Relaxed structures from a DFT study of Ge on Al's site next to interstitial O in Al2O3 (R-3c)

They can include metastable forms, forms that only their symmetry keeps from distorting, and reference structures, such as a clean host or a free molecule. Many lattices were held, and may come from another functional. Learned potentials proposed many of the starting structures, and made any amorphous part.

A supercell with the defect (75 Al, 1 Ge and 115 O atoms, charge -3), relaxed in r2SCAN:
191
Lattice="4.7596 10.9917 -4.3321 7.1393 -9.6178 -4.3321 -11.8989 -1.374 -4.3321" pbc="T T T"
Al 0 -0.013 -11.072
Al 0 -2.778 -10.597
Al -2.393 1.368 -10.583
Al 2.376 1.37 -10.588
O -2.873 -2.99 -9.929
O -3.114 -5.421 -9.753
O -0.844 -4.179 -9.753
O -0.721 -1.28 -9.764
O 4.002 -1.263 -9.756
O 1.646 2.858 -9.752
O -0.922 4.097 -9.754
O 1.651 -2.846 -9.75
O -3.307 0.016 -9.733
O 1.445 -0.004 -9.748
O 6.211 0.002 -9.713
O -0.734 1.254 -9.746
O 3.974 1.253 -9.701
O -3.111 2.862 -9.744
O -3.113 5.378 -9.747
Al -2.393 -1.447 -8.985
Al -4.751 -5.494 -8.892
Al 0.022 -5.539 -8.92
Al 2.378 -1.368 -8.904
Al -4.769 2.727 -8.909
Al -0.001 2.74 -8.909
Al 4.767 2.742 -8.929
Al -2.369 6.866 -8.905
Al 7.124 -1.378 -8.811
Al -2.352 -4.154 -8.476
O -4.174 -1.929 -8.543
Al -4.769 -8.252 -8.414
Al 2.381 -4.112 -8.418
Al -0.019 -0.006 -8.43
Al 4.766 0.008 -8.418
Al 9.502 -0.01 -8.405
Al -2.38 4.119 -8.423
Al 2.383 4.127 -8.434
Al -4.762 8.236 -8.424
Al -4.691 -0.095 -8.296
O -3.846 -9.625 -7.575
O -6.41 -8.364 -7.564
O -1.662 -8.357 -7.588
O -4.033 -6.78 -7.574
O 0.737 -6.745 -7.579
O -6.226 -5.506 -7.59
O -1.452 -5.498 -7.577
O 3.306 -5.474 -7.56
O -4.011 -4.279 -7.577
O 0.73 -4.224 -7.575
O 5.493 -4.224 -7.569
O 7.878 -2.68 -7.617
O -6.479 -2.644 -7.621
O -1.701 -2.623 -7.587
O 3.101 -2.632 -7.58
O 0.907 -1.377 -7.585
O 5.638 -1.391 -7.639
O 10.489 -1.394 -7.621
O -6.434 -0.114 -7.583
O -1.664 -0.128 -7.608
O 3.097 -0.111 -7.574
O -4.006 1.539 -7.564
O 0.741 1.488 -7.607
O 5.461 1.544 -7.63
O 10.249 1.476 -7.567
O 8.057 2.75 -7.569
O -6.229 2.781 -7.645
O -1.442 2.757 -7.582
O 3.287 2.767 -7.583
O -4.027 4.037 -7.582
O 0.731 4.02 -7.586
O 5.482 4.037 -7.59
O -6.393 5.606 -7.597
O -1.667 5.581 -7.554
O 3.116 5.609 -7.594
O 0.936 6.846 -7.571
O -3.849 6.863 -7.585
O -6.401 8.13 -7.582
O -4.045 9.719 -7.577
O 7.881 -0.118 -7.502
O -1.677 8.095 -7.541
Al -4.725 -2.63 -6.892
Al 9.523 -2.787 -6.838
Al 4.792 -2.705 -6.752
Al -7.151 1.416 -6.76
Al 4.758 5.503 -6.754
Al -7.137 -6.872 -6.734
Al -2.376 -6.875 -6.749
Al 2.389 -6.859 -6.703
Al -0.015 -2.752 -6.744
O -4.032 -0.844 -6.728
Al -2.308 1.392 -6.685
Al 2.378 1.381 -6.747
Al 7.084 1.393 -6.727
Al -4.754 5.512 -6.735
Al -0.008 5.51 -6.735
Al -2.386 9.611 -6.709
Al -4.751 -5.495 -6.251
Al 0.001 -5.495 -6.27
Al -7.205 -1.419 -6.274
Al 2.37 -1.375 -6.261
Al -9.541 2.737 -6.254
Al -4.738 2.797 -6.278
Al 0.042 2.798 -6.264
Al 4.756 2.757 -6.27
Al 2.368 6.875 -6.251
Al 7.142 6.867 -6.26
Al 4.766 -5.476 -6.24
Al -2.337 -1.328 -6.183
Al -2.372 6.878 -6.247
Al 7.236 -1.241 -5.924
O 6.15 0.208 -5.645
O -5.838 1.618 -5.501
O 4.029 -9.75 -5.378
O 1.66 -8.104 -5.396
O 6.403 -8.125 -5.396
O -0.917 -6.874 -5.427
O -3.092 -5.624 -5.415
O 1.649 -5.587 -5.414
O 6.418 -5.599 -5.403
O -0.731 -4.01 -5.423
O 4.04 -3.995 -5.409
O -8.129 -2.788 -5.424
O -3.284 -2.764 -5.402
O 1.464 -2.754 -5.419
O 6.237 -2.723 -5.402
O -5.718 -1.818 -5.394
O -10.259 -1.484 -5.406
O -0.679 -1.499 -5.411
O 3.999 -1.492 -5.422
O -7.871 0.098 -5.416
O 1.645 0.115 -5.416
O -10.452 1.359 -5.412
O 3.795 1.404 -5.417
O -0.772 1.478 -5.402
O -7.948 2.656 -5.41
O -3.098 2.666 -5.393
O 1.671 2.662 -5.426
O 6.4 2.665 -5.433
O 4.029 4.243 -5.437
O -5.465 4.269 -5.417
O -0.723 4.253 -5.408
O -3.295 5.512 -5.4
O 1.469 5.48 -5.43
O 6.224 5.504 -5.433
O -0.723 6.755 -5.417
O 4.036 6.755 -5.429
O 6.386 8.342 -5.426
O 3.85 9.617 -5.403
O 3.858 -6.813 -5.345
O -5.484 -4.146 -5.348
O -2.65 0.212 -5.284
O 1.672 8.327 -5.348
Ge -4.674 -0.102 -5.006
Al 4.737 -8.252 -4.57
Al -2.385 -4.123 -4.571
Al 2.383 -4.118 -4.574
Al -9.508 0 -4.563
Al -0.011 0.036 -4.569
Al 4.718 0.02 -4.602
Al -2.374 4.137 -4.56
Al 2.393 4.128 -4.582
Al 4.756 8.245 -4.577
Al 2.376 -6.872 -4.084
Al -4.782 -2.781 -4.096
Al 0.005 -2.741 -4.093
Al 4.749 -2.75 -4.1
Al -7.093 1.338 -4.085
Al 2.366 1.386 -4.101
Al 0.001 5.502 -4.095
Al 4.775 5.508 -4.126
Al -2.382 1.4 -3.977
O 0.92 -4.117 -3.259
O 3.097 -2.867 -3.252
O 0.735 -1.263 -3.25
O 3.264 0.002 -3.253
O 3.1 2.863 -3.256
O 0.925 4.116 -3.251
O 3.122 5.37 -3.286
O 3.105 -5.379 -3.24
O -1.633 -2.862 -3.235
O -1.408 0.012 -3.176
O 0.746 1.273 -3.227
O -1.628 2.893 -3.221
O -4.01 -1.408 -3.122
O -6.337 0.041 -3.092
O -3.918 1.349 -3.059
Al -2.381 -1.386 -2.366
Al 2.356 -1.387 -2.407
Al 0.009 2.753 -2.393
Al -4.767 -0.01 -2.049
Al -0.003 0.003 -1.91
